Relaxed structures from a DFT study of an O vacancy holding one H in amorphous InGaZnO4 of low density (5.53 g/cm³)

They can include metastable forms and reference structures, such as a clean host or a free molecule. Learned potentials proposed many of the starting structures, and made any amorphous part.

A periodic cell (24 Ga, 1 H, 24 In, 95 O and 24 Zn atoms, charge +1), relaxed in r2SCAN:
168
Lattice="12.9385 0 0 0 12.9385 0 0 0 12.9385" pbc="T T T"
O 10.402 4.283 0.04
O 1.07 8.103 0.288
Ga 7.405 11.175 0.343
Ga 3.029 0.469 0.596
O 9.699 7.263 0.567
O 4.056 9.815 0.577
O 5.619 2.282 0.71
O 1.218 0.064 0.82
Ga 9.459 0.408 0.804
Zn 0.677 1.893 0.927
O 2.139 5.286 0.855
O 7.302 5.263 0.855
O 2.764 2.314 1.181
H 5.393 7.343 1.191
O 11.268 0.118 1.328
O 12.777 3.511 1.313
In 12.795 11.454 1.37
In 3.98 6.085 1.506
O 7.714 0.199 1.6
Zn 10.792 8.322 1.553
O 4.276 12.634 1.637
Zn 6.306 3.86 1.679
O 1.727 10.271 1.678
In 10.798 3.604 1.972
Ga 0.831 4.864 2.088
In 8.539 6.365 2.117
O 7.061 10.566 2.062
O 11.913 9.61 2.155
In 5.824 0.918 2.446
In 1.086 8.265 2.382
In 3.729 10.772 2.435
O 9.747 1.9 2.545
O 12.901 6.426 2.558
O 4.585 4.424 2.724
Ga 3.204 3.127 2.843
O 3.009 7.417 2.784
O 9.154 4.558 2.944
O 6.863 2.751 3.236
Zn 11.013 0.345 3.26
O 10.259 7.235 3.271
O 7.224 7.502 3.324
Zn 7.921 12.002 3.254
Ga 6.761 9.305 3.352
O 1.692 3.95 3.483
O 4.234 1.847 3.673
Ga 8.648 2.931 3.702
O 12.55 11.764 3.658
O 11.766 4.25 3.762
O 4.948 9.525 3.826
Ga 11.597 6.084 3.871
Ga 12.105 10.013 3.997
Zn 4.1 7.713 4.245
O 6.343 12.751 4.15
O 0.582 8.886 4.292
O 3.389 11.733 4.276
O 9.577 12.36 4.291
O 8.077 9.906 4.524
Ga 3.24 0.584 4.635
O 1.511 1.206 4.565
Zn 9.398 8.334 4.604
In 0.201 2.912 4.685
In 5.597 3.568 4.739
O 11.736 1.304 4.875
Zn 6.997 6.694 5.241
O 10.742 9.742 5.205
O 7.129 4.797 5.404
O 9.025 2.56 5.453
Zn 4.467 10.643 5.486
Ga 9.163 11.025 5.538
In 0.214 12.699 5.503
O 12.021 6.538 5.587
O 3.794 3.807 5.678
O 5.178 7.168 5.673
Zn 0.705 7.667 5.774
O 8.615 7.352 6.033
In 6.265 0.303 6.146
In 10.051 0.868 6.138
O 2.486 6.956 6.141
O 3.942 0.816 6.347
Zn 2.611 5.097 6.295
O 6.184 2.376 6.502
O 12.896 3.904 6.514
O 1.614 11.524 6.563
O 8.314 12.596 6.595
O 11.436 11.969 6.781
In 8.137 3.785 6.926
Ga 11.758 5.344 6.949
O 5.541 11.403 6.894
Ga 4.044 7.526 7.07
O 3.873 9.387 7.116
O 0.216 8.796 7.252
O 9.13 10.177 7.264
O 0.616 0.961 7.411
In 11.399 9.9 7.361
In 4.221 2.769 7.457
Ga 8.785 8.312 7.527
O 10.133 4.785 7.596
In 2.531 0.078 7.733
Zn 12.515 2.574 7.845
In 1.861 9.972 7.88
O 10.881 1.493 8.013
O 2.579 4.272 8.064
O 10.51 8.131 8.232
Zn 8.21 11.583 8.254
O 12.775 5.963 8.382
Ga 4.913 10.536 8.47
O 8.146 2.442 8.609
O 4.476 6.751 8.726
O 7.398 8.114 8.666
In 12.247 12.737 8.684
O 7.719 5.038 8.814
O 3.274 11.404 8.934
O 3.303 1.547 8.967
O 5.243 3.802 9.025
Ga 1.132 4.868 9.03
Zn 0.218 7.732 8.986
O 12.636 10.684 9.107
Zn 6.433 6.483 9.172
O 2.048 8.399 9.204
Ga 9.545 5.082 9.338
O 6.555 11.177 9.342
O 0.242 3.331 9.608
Ga 6.874 3.274 9.65
In 9.652 1.526 9.769
Zn 3.747 4.71 9.809
O 4.957 9.263 9.903
O 8.619 12.605 9.872
Ga 3.628 7.95 9.984
O 0.983 0.041 10.096
Ga 10.411 8.217 10.093
O 2.161 5.752 10.294
In 7.231 9.286 10.342
O 10.139 3.57 10.37
O 11.079 0.098 10.46
O 6.305 1.474 10.45
In 1.693 1.97 10.462
O 9.88 6.479 10.503
O 9.375 9.693 10.453
Ga 6.88 12.629 10.473
Zn 4.442 1.626 10.597
O 12.195 8.402 10.608
Zn 2.569 11.877 10.718
Ga 12.903 10.097 10.895
O 3.276 3.18 11.103
O 6.327 6.995 11.185
Zn 9.989 11.459 11.2
O 7.21 3.975 11.347
O 1.742 10.307 11.417
In 11.976 3.684 11.521
Zn 12.586 0.074 11.723
O 3.271 0.454 11.709
O 12.516 5.634 11.816
O 3.373 7.789 11.823
O 0.112 1.973 11.965
Zn 8.894 3.527 12.135
In 1.479 6.412 12.118
Ga 6.445 5.452 12.165
O 12.128 11.15 12.208
O 6.448 12.379 12.209
O 8.901 1.584 12.337
Zn 10.723 6.197 12.312
O 6.969 9.591 12.34
Zn 6.937 1.338 12.614
In 5.297 8.422 12.59
O 4.732 5.07 12.742
Zn 3.974 3.308 12.877
Ga 2.366 9.402 12.883
O 9.175 11.636 12.935

A periodic cell (24 Ga, 1 H, 24 In, 95 O and 24 Zn atoms, charge +1), relaxed in HSE06:
168
Lattice="12.9385 0 0 0 12.9385 0 0 0 12.9385" pbc="T T T"
O 10.404 4.265 0.038
O 1.104 8.081 0.295
Ga 7.407 11.127 0.314
Ga 3.021 0.456 0.598
O 9.709 7.248 0.588
O 4.056 9.785 0.591
O 5.624 2.269 0.732
O 1.211 0.066 0.832
Ga 9.452 0.375 0.787
Zn 0.699 1.911 0.91
O 2.126 5.282 0.865
O 7.289 5.264 0.876
O 2.767 2.3 1.19
H 5.394 7.31 1.191
O 11.238 0.094 1.337
O 12.768 3.507 1.33
In 12.792 11.458 1.366
In 3.964 6.056 1.518
O 7.721 0.225 1.608
Zn 10.791 8.324 1.574
O 4.275 12.629 1.635
Zn 6.293 3.856 1.7
O 1.728 10.264 1.671
In 10.794 3.613 1.974
O 7.118 10.551 2.043
Ga 0.821 4.855 2.102
In 8.54 6.363 2.116
O 11.91 9.629 2.151
In 1.113 8.258 2.38
In 3.717 10.777 2.422
In 5.816 0.918 2.46
O 9.764 1.928 2.578
O 12.921 6.431 2.57
O 4.572 4.414 2.737
O 3.025 7.407 2.781
Ga 3.202 3.115 2.853
O 9.157 4.569 2.947
Zn 7.927 12.008 3.241
Zn 11.004 0.352 3.263
O 6.862 2.758 3.264
O 10.266 7.236 3.28
O 7.237 7.507 3.317
Ga 6.788 9.31 3.338
O 1.685 3.927 3.484
O 4.223 1.834 3.682
Ga 8.653 2.946 3.714
O 11.782 4.264 3.746
O 12.559 11.768 3.666
O 4.974 9.548 3.794
Ga 11.611 6.094 3.873
Ga 12.119 10.017 3.988
O 6.347 12.752 4.143
Zn 4.143 7.746 4.214
O 0.582 8.875 4.274
O 3.39 11.735 4.262
O 9.575 12.368 4.297
O 8.091 9.918 4.514
Ga 3.222 0.578 4.645
O 1.497 1.209 4.593
Zn 9.411 8.34 4.614
In 0.187 2.914 4.688
In 5.611 3.553 4.768
O 11.733 1.308 4.882
Zn 7.002 6.691 5.246
O 10.758 9.752 5.201
O 7.115 4.793 5.448
O 9.023 2.577 5.468
Zn 4.489 10.657 5.461
Ga 9.18 11.028 5.53
In 0.198 12.704 5.508
O 12.03 6.529 5.591
O 3.824 3.81 5.705
O 5.184 7.193 5.662
Zn 0.708 7.672 5.774
O 8.608 7.377 6.04
In 6.277 0.299 6.13
In 10.044 0.88 6.127
O 2.488 6.954 6.162
Zn 2.64 5.099 6.321
O 3.923 0.81 6.353
O 6.173 2.345 6.506
O 12.868 3.893 6.51
O 1.593 11.537 6.568
O 8.318 12.611 6.583
O 11.433 11.97 6.781
In 8.152 3.799 6.944
O 5.552 11.415 6.88
Ga 11.761 5.346 6.956
Ga 4.05 7.543 7.054
O 3.875 9.403 7.085
O 0.221 8.822 7.243
O 9.131 10.19 7.253
O 0.603 0.95 7.428
In 11.405 9.914 7.359
In 4.228 2.752 7.464
Ga 8.787 8.333 7.53
O 10.133 4.803 7.61
In 2.514 0.084 7.727
Zn 12.514 2.568 7.848
In 1.884 9.968 7.84
O 10.873 1.488 7.997
O 2.57 4.264 8.078
O 10.51 8.165 8.232
Zn 8.204 11.598 8.236
O 12.79 5.974 8.374
Ga 4.91 10.56 8.448
O 8.143 2.463 8.62
O 4.48 6.774 8.707
O 7.423 8.115 8.688
In 12.239 12.733 8.681
O 7.717 5.039 8.823
O 3.267 11.412 8.912
O 3.285 1.545 8.961
O 5.235 3.784 9.03
Ga 1.128 4.874 9.039
Zn 0.222 7.754 8.978
O 12.592 10.695 9.116
Zn 6.434 6.496 9.186
O 2.058 8.418 9.181
Ga 9.535 5.083 9.349
O 6.552 11.201 9.333
O 0.242 3.336 9.609
In 9.657 1.532 9.737
Ga 6.864 3.272 9.665
Zn 3.729 4.678 9.818
O 4.968 9.276 9.852
O 8.62 12.623 9.853
Ga 3.638 7.97 9.961
O 0.974 0.051 10.097
Ga 10.403 8.23 10.089
O 2.155 5.742 10.311
In 7.21 9.315 10.324
O 11.073 0.113 10.444
O 10.145 3.563 10.366
O 6.293 1.47 10.454
In 1.682 1.972 10.451
O 9.891 6.487 10.494
O 9.355 9.695 10.451
Ga 6.891 12.645 10.467
Zn 4.425 1.593 10.589
O 12.186 8.417 10.601
Zn 2.554 11.871 10.703
Ga 12.895 10.107 10.893
O 3.266 3.151 11.111
O 6.297 6.966 11.199
Zn 9.977 11.468 11.176
O 7.218 3.979 11.352
O 1.732 10.303 11.419
In 11.972 3.687 11.519
Zn 12.576 0.086 11.711
O 3.272 0.427 11.717
O 12.517 5.621 11.829
O 3.382 7.807 11.794
O 0.113 1.988 11.957
Zn 8.901 3.494 12.13
In 1.474 6.394 12.127
Ga 6.439 5.436 12.186
O 12.137 11.164 12.209
O 6.469 12.354 12.198
O 8.895 1.565 12.347
Zn 10.707 6.182 12.307
O 6.938 9.561 12.319
In 5.288 8.382 12.604
Zn 6.941 1.297 12.656
O 4.732 5.047 12.773
Zn 3.978 3.285 12.882
Ga 2.374 9.393 12.87
O 9.163 11.618 12.915

A periodic cell (24 Ga, 24 In, 96 O and 24 Zn atoms), relaxed in r2SCAN:
168
Lattice="12.9385 0 0 0 12.9385 0 0 0 12.9385" pbc="T T T"
O 9.152 11.662 0.035
O 10.431 4.248 0.062
O 1.04 8.059 0.271
Ga 7.38 11.188 0.372
O 3.975 9.9 0.468
Ga 3.045 0.477 0.582
O 9.703 7.218 0.562
O 5.562 2.23 0.748
O 1.229 0.033 0.816
O 7.458 5.06 0.805
Ga 9.386 0.403 0.944
O 2.183 5.257 0.875
Zn 0.677 1.854 0.955
O 2.754 2.308 1.2
O 11.25 0.091 1.373
O 12.802 3.471 1.373
O 5.56 7.56 1.362
In 12.755 11.446 1.38
In 4.013 6.139 1.605
Zn 10.762 8.285 1.585
O 4.263 12.617 1.634
Zn 6.267 3.81 1.67
O 1.652 10.23 1.656
O 7.688 12.891 1.79
In 10.818 3.558 1.997
O 6.874 10.344 1.953
Ga 0.854 4.855 2.102
In 8.56 6.28 2.102
O 11.878 9.591 2.169
In 1.026 8.23 2.368
In 3.615 10.763 2.38
In 5.841 0.829 2.488
O 9.711 1.857 2.521
O 12.851 6.388 2.532
Ga 6.271 8.762 2.631
O 4.611 4.406 2.776
Ga 3.222 3.105 2.866
O 2.87 7.317 2.877
O 9.181 4.509 2.98
O 6.857 2.677 3.25
Zn 11.008 0.29 3.302
O 10.238 7.23 3.284
Zn 7.73 11.607 3.344
O 7.412 7.499 3.386
O 1.717 3.952 3.507
O 4.252 1.816 3.685
Ga 8.639 2.885 3.702
O 4.829 9.421 3.692
O 12.56 11.732 3.675
O 11.761 4.236 3.79
Ga 11.56 6.073 3.881
Ga 12.088 9.983 4.018
O 3.397 11.714 4.244
O 6.181 12.559 4.248
O 0.576 8.862 4.29
Zn 3.878 7.736 4.389
Zn 9.125 8.426 4.42
O 9.603 12.456 4.414
O 8.089 10.09 4.509
Ga 3.256 0.55 4.645
O 1.532 1.191 4.581
In 0.221 2.909 4.689
In 5.596 3.579 4.73
O 11.769 1.319 4.869
Zn 4.996 10.871 5.084
O 10.752 9.713 5.233
Zn 6.984 6.708 5.275
O 7.126 4.801 5.405
O 9.033 2.572 5.455
In 0.217 12.69 5.511
O 12.047 6.503 5.59
Ga 9.252 11.033 5.563
O 3.78 3.797 5.666
O 5.148 7.091 5.655
Zn 0.689 7.656 5.777
O 8.607 7.409 5.988
In 10.061 0.874 6.126
O 2.516 6.979 6.125
In 6.317 0.32 6.221
Zn 2.596 5.099 6.263
O 3.946 0.796 6.367
O 6.177 2.386 6.49
O 12.919 3.9 6.527
O 1.583 11.501 6.599
O 8.318 12.665 6.693
O 5.58 11.365 6.849
O 11.453 11.967 6.785
In 8.14 3.791 6.918
Ga 11.764 5.329 6.96
Ga 4.114 7.449 7.116
O 0.251 8.788 7.27
O 3.958 9.271 7.255
O 9.167 10.203 7.307
O 0.628 0.946 7.422
In 4.196 2.75 7.437
In 11.424 9.889 7.366
Ga 8.813 8.33 7.49
O 10.137 4.773 7.609
In 2.535 0.042 7.743
Zn 12.537 2.556 7.84
In 1.974 9.896 7.799
O 10.891 1.499 8.003
O 2.575 4.291 8.042
O 10.521 8.104 8.223
Zn 8.247 11.6 8.292
O 12.776 5.954 8.394
Ga 4.941 10.488 8.429
O 8.13 2.437 8.594
O 7.426 8.113 8.648
In 12.237 12.73 8.69
O 7.723 5.028 8.818
O 4.5 6.682 8.786
O 3.311 11.377 8.929
O 3.28 1.546 8.969
O 5.23 3.75 9.01
Ga 1.126 4.848 9.037
Zn 0.234 7.724 9.001
O 12.491 10.682 9.143
Zn 6.482 6.492 9.236
O 2.047 8.394 9.227
O 6.551 11.18 9.327
Ga 9.547 5.061 9.355
O 0.245 3.307 9.613
Ga 6.873 3.279 9.644
In 9.645 1.53 9.732
Zn 3.76 4.732 9.755
O 8.614 12.607 9.936
Ga 3.628 7.936 9.986
O 4.978 9.236 9.967
O 0.98 0.018 10.098
Ga 10.424 8.198 10.081
O 2.16 5.733 10.29
In 7.303 9.308 10.304
O 6.301 1.46 10.449
O 10.107 3.546 10.394
O 11.077 0.152 10.478
In 1.701 1.952 10.479
O 9.893 6.461 10.51
O 9.427 9.697 10.461
Ga 6.862 12.604 10.503
Zn 4.44 1.66 10.583
O 12.2 8.368 10.622
Zn 2.574 11.851 10.706
Ga 12.851 10.089 10.886
O 3.282 3.205 11.107
O 6.353 6.974 11.203
O 7.176 3.966 11.342
Zn 10.008 11.478 11.262
O 1.687 10.304 11.395
In 11.951 3.641 11.519
Zn 12.594 0.065 11.725
O 3.258 0.462 11.689
O 12.537 5.581 11.819
O 3.357 7.75 11.825
O 0.13 1.962 11.984
In 1.502 6.361 12.132
Ga 6.467 5.463 12.218
O 12.084 11.15 12.207
O 6.426 12.412 12.246
Zn 8.822 3.553 12.273
Zn 10.757 6.171 12.319
O 6.988 9.654 12.261
O 8.8 1.619 12.532
In 5.271 8.537 12.456
Zn 6.854 1.4 12.558
Ga 2.306 9.375 12.845
Zn 3.903 3.374 12.905
O 4.797 5.072 12.892

A periodic cell (24 Ga, 1 H, 24 In, 95 O and 24 Zn atoms, net moment 1 μB), relaxed in r2SCAN:
168
Lattice="12.9385 0 0 0 12.9385 0 0 0 12.9385" pbc="T T T"
O 4.806 5.043 0.008
O 10.417 4.263 0.068
O 1.055 8.107 0.292
Ga 7.436 11.101 0.32
Ga 3.064 0.503 0.619
O 9.713 7.247 0.562
O 5.637 2.162 0.745
O 4.076 9.727 0.659
Ga 9.492 0.35 0.775
O 1.251 0.045 0.862
O 2.23 5.223 0.853
O 7.357 5.195 0.873
Zn 0.622 1.828 0.966
O 2.724 2.313 1.211
O 11.29 0.12 1.332
O 12.804 3.496 1.317
In 12.817 11.442 1.377
O 7.798 0.196 1.627
Zn 6.195 3.806 1.607
Zn 10.791 8.312 1.562
In 4.094 6.122 1.716
O 1.723 10.26 1.685
O 4.273 12.605 1.658
In 10.829 3.612 2.009
Ga 0.879 4.837 2.098
In 8.571 6.335 2.121
O 7.168 10.553 2.057
O 11.89 9.623 2.159
In 1.044 8.271 2.398
In 5.856 0.894 2.457
O 12.908 6.382 2.522
In 3.706 10.76 2.458
O 9.791 1.917 2.596
O 4.555 4.287 2.792
Ga 3.192 3.024 2.906
H 5.377 6.821 2.854
O 2.853 7.382 2.873
O 9.204 4.573 3.005
O 6.875 2.754 3.247
Zn 11.018 0.362 3.274
O 10.319 7.236 3.272
Zn 7.977 12.004 3.27
O 7.499 7.607 3.421
Ga 6.817 9.344 3.368
O 1.696 3.911 3.509
O 4.234 1.749 3.714
Ga 8.65 2.937 3.712
O 12.539 11.761 3.673
O 11.803 4.237 3.793
O 5.005 9.531 3.805
Ga 11.63 6.074 3.878
Ga 12.057 10.015 4.008
Zn 4.308 7.65 4.073
O 6.37 12.719 4.149
O 0.515 8.877 4.31
O 3.374 11.665 4.321
O 9.61 12.38 4.341
O 1.527 1.178 4.594
Zn 9.329 8.317 4.564
O 8.05 9.987 4.588
Ga 3.244 0.513 4.688
In 0.217 2.896 4.724
In 5.589 3.561 4.73
O 11.752 1.301 4.908
O 10.706 9.73 5.219
Zn 7.005 6.692 5.308
O 7.101 4.794 5.449
O 9.031 2.567 5.471
Zn 4.482 10.561 5.494
In 0.212 12.683 5.521
O 12.048 6.516 5.6
Ga 9.186 11.034 5.586
O 3.789 3.748 5.716
O 5.182 7.18 5.691
Zn 0.73 7.66 5.773
In 6.272 0.265 6.144
O 8.637 7.349 6.063
In 10.048 0.876 6.152
Zn 2.581 5.02 6.317
O 2.419 6.87 6.282
O 3.952 0.756 6.397
O 6.191 2.341 6.5
O 12.924 3.898 6.549
O 1.597 11.532 6.609
O 8.322 12.593 6.63
O 11.439 11.946 6.796
In 8.125 3.763 6.947
O 5.572 11.348 6.882
Ga 11.77 5.337 6.965
Ga 4.008 7.497 7.051
O 3.84 9.365 7.105
O 0.222 8.778 7.264
O 9.147 10.174 7.312
O 0.613 0.967 7.435
In 11.407 9.874 7.372
In 4.251 2.717 7.484
O 10.152 4.756 7.613
Ga 8.797 8.308 7.554
In 2.518 0.077 7.793
Zn 12.497 2.57 7.873
In 1.858 9.962 7.899
O 10.877 1.475 8.036
O 2.564 4.219 8.106
O 10.523 8.113 8.257
Zn 8.195 11.565 8.281
O 12.755 5.943 8.428
Ga 4.914 10.525 8.455
O 8.149 2.414 8.631
O 4.457 6.718 8.728
O 7.404 8.08 8.679
In 12.249 12.715 8.687
O 7.738 5.009 8.825
O 3.342 1.531 9.024
O 5.26 3.785 9.037
Zn 0.226 7.716 8.999
O 3.285 11.389 8.952
Ga 1.122 4.851 9.062
O 12.647 10.665 9.127
Zn 6.431 6.444 9.164
O 2.038 8.414 9.251
Ga 9.563 5.058 9.353
O 6.541 11.173 9.359
O 0.227 3.315 9.638
Ga 6.884 3.246 9.678
Zn 3.756 4.764 9.72
In 9.652 1.507 9.806
O 4.967 9.235 9.84
O 8.61 12.592 9.896
Ga 3.638 7.948 9.991
O 1.002 0.024 10.086
Ga 10.409 8.201 10.118
O 2.155 5.756 10.307
O 10.149 3.551 10.397
In 7.166 9.238 10.359
O 11.083 0.059 10.461
O 6.298 1.463 10.476
In 1.702 1.958 10.456
O 9.908 6.452 10.52
O 9.339 9.656 10.466
Ga 6.862 12.622 10.488
O 12.198 8.392 10.63
Zn 4.456 1.727 10.732
Zn 2.601 11.883 10.744
Ga 12.936 10.076 10.916
O 3.231 3.249 11.1
O 6.311 6.92 11.158
Zn 9.968 11.427 11.158
O 7.221 3.948 11.37
O 1.773 10.315 11.451
In 11.985 3.66 11.556
Zn 12.597 0.047 11.714
O 3.26 0.486 11.729
O 3.367 7.795 11.824
O 12.554 5.603 11.867
O 0.123 1.938 11.978
In 1.507 6.432 12.139
Zn 8.897 3.508 12.179
Ga 6.464 5.422 12.2
O 12.162 11.137 12.223
O 6.482 12.34 12.231
O 8.941 1.55 12.318
Zn 10.756 6.178 12.329
O 6.923 9.529 12.356
Zn 6.977 1.299 12.664
In 5.328 8.252 12.773
Zn 3.443 3.687 12.925
Ga 2.398 9.367 12.895
O 9.205 11.582 12.916

A periodic cell (24 Ga, 1 H, 24 In, 95 O and 24 Zn atoms, net moment 1 μB), relaxed in HSE06:
168
Lattice="12.9385 0 0 0 12.9385 0 0 0 12.9385" pbc="T T T"
O 4.806 5.014 0.042
O 10.416 4.242 0.065
O 1.079 8.093 0.302
Ga 7.436 11.05 0.29
Ga 3.063 0.498 0.624
O 9.728 7.234 0.584
Ga 9.493 0.299 0.749
O 4.073 9.71 0.661
O 5.671 2.145 0.783
O 1.253 0.051 0.889
O 2.22 5.22 0.859
O 7.342 5.207 0.898
Zn 0.642 1.844 0.951
O 2.734 2.309 1.213
O 11.265 0.092 1.342
O 12.796 3.495 1.328
In 12.824 11.445 1.38
O 7.825 0.209 1.637
Zn 6.194 3.802 1.633
Zn 10.8 8.311 1.582
In 4.094 6.1 1.732
O 1.728 10.254 1.683
O 4.279 12.604 1.655
In 10.827 3.622 2.011
O 7.196 10.537 2.031
Ga 0.872 4.828 2.111
In 8.574 6.338 2.12
O 11.891 9.643 2.156
In 1.074 8.265 2.401
In 3.706 10.766 2.442
In 5.856 0.895 2.478
O 12.93 6.388 2.535
O 9.816 1.95 2.644
O 4.554 4.281 2.819
H 5.404 6.811 2.825
Ga 3.196 3.018 2.909
O 2.87 7.371 2.871
O 9.21 4.588 3.007
Zn 11.008 0.37 3.277
O 6.883 2.761 3.284
O 10.331 7.239 3.281
Ga 6.835 9.344 3.349
Zn 7.984 11.997 3.26
O 7.51 7.611 3.412
O 1.691 3.886 3.507
O 4.221 1.738 3.719
Ga 8.661 2.957 3.732
O 12.549 11.762 3.684
O 11.823 4.251 3.776
O 5.025 9.546 3.779
Ga 11.646 6.084 3.88
Zn 4.341 7.666 4.048
Ga 12.071 10.017 4
O 6.378 12.719 4.144
O 0.513 8.864 4.294
O 3.381 11.668 4.304
O 9.613 12.39 4.352
O 1.514 1.179 4.625
Zn 9.335 8.323 4.567
O 8.07 10.009 4.556
Ga 3.227 0.509 4.694
In 0.203 2.897 4.725
In 5.601 3.555 4.756
O 11.752 1.303 4.921
O 10.72 9.739 5.216
Zn 7.008 6.688 5.317
O 9.033 2.588 5.494
O 7.089 4.791 5.496
Zn 4.5 10.572 5.473
In 0.198 12.686 5.526
O 12.057 6.503 5.605
Ga 9.203 11.037 5.578
O 3.823 3.757 5.749
O 5.19 7.207 5.686
Zn 0.73 7.661 5.776
In 6.281 0.264 6.128
In 10.04 0.886 6.141
O 8.626 7.379 6.066
Zn 2.612 5.032 6.343
O 2.432 6.879 6.28
O 3.934 0.754 6.399
O 6.182 2.314 6.506
O 12.89 3.882 6.545
O 1.582 11.542 6.611
O 8.322 12.607 6.617
O 11.44 11.941 6.8
O 5.577 11.363 6.873
In 8.133 3.771 6.969
Ga 11.769 5.335 6.973
Ga 4.016 7.516 7.04
O 3.842 9.382 7.088
O 0.225 8.801 7.255
O 9.142 10.185 7.298
In 11.412 9.883 7.365
O 0.602 0.953 7.456
In 4.26 2.7 7.49
O 10.148 4.773 7.628
Ga 8.796 8.328 7.557
In 2.506 0.082 7.783
Zn 12.493 2.56 7.875
In 1.871 9.963 7.87
O 10.868 1.465 8.023
O 2.548 4.222 8.115
O 10.52 8.145 8.254
Zn 8.178 11.579 8.258
O 12.767 5.953 8.418
Ga 4.905 10.546 8.438
O 8.145 2.431 8.646
O 4.455 6.734 8.715
O 7.423 8.078 8.695
In 12.243 12.706 8.683
O 7.735 5.006 8.836
O 3.275 11.4 8.935
O 3.319 1.532 9.014
O 5.25 3.766 9.048
Zn 0.226 7.736 8.991
Ga 1.113 4.858 9.075
O 12.622 10.671 9.133
Zn 6.433 6.452 9.182
O 2.045 8.428 9.223
Ga 9.553 5.054 9.365
O 6.532 11.191 9.352
O 0.223 3.32 9.64
Ga 6.873 3.241 9.698
Zn 3.74 4.752 9.716
In 9.656 1.508 9.776
O 4.97 9.244 9.804
O 8.602 12.608 9.873
Ga 3.638 7.962 9.972
O 0.989 0.032 10.093
Ga 10.403 8.21 10.111
O 2.145 5.753 10.324
In 7.15 9.264 10.335
O 11.071 0.06 10.441
In 1.685 1.958 10.443
O 10.156 3.54 10.394
O 6.279 1.458 10.476
O 9.918 6.457 10.511
O 9.321 9.653 10.453
Ga 6.864 12.637 10.481
O 12.188 8.408 10.623
Zn 4.433 1.711 10.724
Zn 2.586 11.881 10.734
Ga 12.931 10.088 10.915
O 3.205 3.233 11.1
Zn 9.938 11.434 11.119
O 6.277 6.884 11.17
O 7.23 3.947 11.38
O 1.769 10.307 11.446
In 11.982 3.662 11.556
Zn 12.579 0.056 11.701
O 3.257 0.469 11.737
O 3.366 7.807 11.799
O 12.554 5.591 11.879
O 0.116 1.948 11.972
In 1.5 6.424 12.148
Zn 8.907 3.465 12.171
Ga 6.457 5.403 12.223
O 12.187 11.151 12.232
O 6.505 12.314 12.22
O 8.944 1.519 12.319
Zn 10.739 6.162 12.324
O 6.9 9.498 12.327
Zn 6.991 1.248 12.712
In 5.309 8.232 12.759
Zn 3.408 3.699 12.917
Ga 2.401 9.363 12.887
O 9.195 11.549 12.888
